Relaxed structures from a DFT study of these cases:
- bulk wurtzite Al0.67Sc0.33N; ordered alloy with zigzag chains of the rarer cation, stress-free
- bulk AlB2-type ZrB2; stress-free
- a shorted capacitor of wurtzite Al0.67Sc0.33N (0001) between B-ended ZrB2(0001) electrodes; 8 cation planes thick, ordered alloy with zigzag chains of the rarer cation, AlB2-type ZrB2 strained to fit the film, abrupt single-domain model

They can include metastable forms, forms that only their symmetry keeps from distorting, and reference structures, such as a clean host or a free molecule. Many lattices were held, and may come from another functional. Learned potentials proposed many of the starting structures, and made any amorphous part.

A periodic stack of film and electrode (16 Al, 24 B, 24 N, 8 Sc and 9 Zr atoms), relaxed in r2SCAN+rVV10 with its third lattice vector free:
81
Lattice="5.6364 0 0 -2.8182 4.9051 0 2.7875 1.6249 32.4558" pbc="T T T"
Al 2.853 1.666 0.014
Al 0.034 3.243 0.015
N 2.901 1.768 1.859
N 0.083 3.143 1.859
N 2.684 4.908 1.897
Al 4.703 1.652 2.433
Al 1.885 3.259 2.433
Sc -0.913 4.908 2.404
N 4.627 1.768 4.315
N 1.809 3.143 4.315
N -0.802 4.908 4.531
Al 2.843 1.69 4.94
Al 0.025 3.22 4.94
Sc 2.753 4.908 4.921
N 2.924 1.789 6.818
N 0.106 3.12 6.819
N 2.685 4.907 7.036
Sc -0.854 4.907 7.371
Al 4.697 1.688 7.458
Al 1.879 3.221 7.458
N 4.624 1.783 9.33
N 1.806 3.124 9.33
N -0.778 4.906 9.5
Sc 2.772 4.906 9.883
Al 2.845 1.679 9.951
Al 0.027 3.228 9.95
N 2.921 1.777 11.82
N 0.102 3.129 11.819
N 2.695 4.905 12.033
Sc -0.844 4.905 12.402
Al 4.696 1.693 12.451
Al 1.878 3.212 12.452
N 4.608 1.804 14.319
N 1.79 3.101 14.319
N -0.765 4.905 14.543
Sc 2.751 4.905 14.812
Al 2.847 1.69 14.977
Al 0.029 3.215 14.976
N 2.915 1.791 16.858
N 5.734 3.115 16.858
N 2.661 4.906 16.882
Sc 4.721 4.905 17.339
Al 4.709 1.64 17.456
Al 1.891 3.268 17.457
B 4.695 1.629 19.732
B 6.58 1.616 19.727
B 1.879 3.263 19.732
B 3.76 3.267 19.727
B 0.929 4.896 19.729
B 4.697 4.9 19.787
Zr 2.818 1.632 21.434
Zr 5.637 3.258 21.431
Zr 2.81 4.898 21.432
B 4.695 1.629 23.178
B 6.573 1.625 23.157
B 1.875 3.263 23.177
B 3.755 3.26 23.158
B 0.936 4.895 23.159
B 4.693 4.899 23.18
Zr 2.815 1.626 24.911
Zr 5.632 3.262 24.912
Zr 2.814 4.897 24.912
B 6.57 1.624 26.635
B 3.751 3.259 26.636
B 0.933 4.896 26.636
B 4.688 1.627 26.68
B 1.875 3.259 26.679
B 4.694 4.902 26.68
Zr 2.812 1.625 28.504
Zr 5.631 3.261 28.468
Zr 2.813 4.895 28.468
B 6.57 1.628 29.867
B 3.752 3.256 29.87
B 0.935 4.902 29.869
B 4.753 1.629 30.349
B 1.849 3.311 30.298
B 4.665 4.851 30.297
N 1.754 3.467 31.848
N 4.571 4.691 31.847
N 4.914 1.627 31.944
Sc 2.777 1.627 32.067
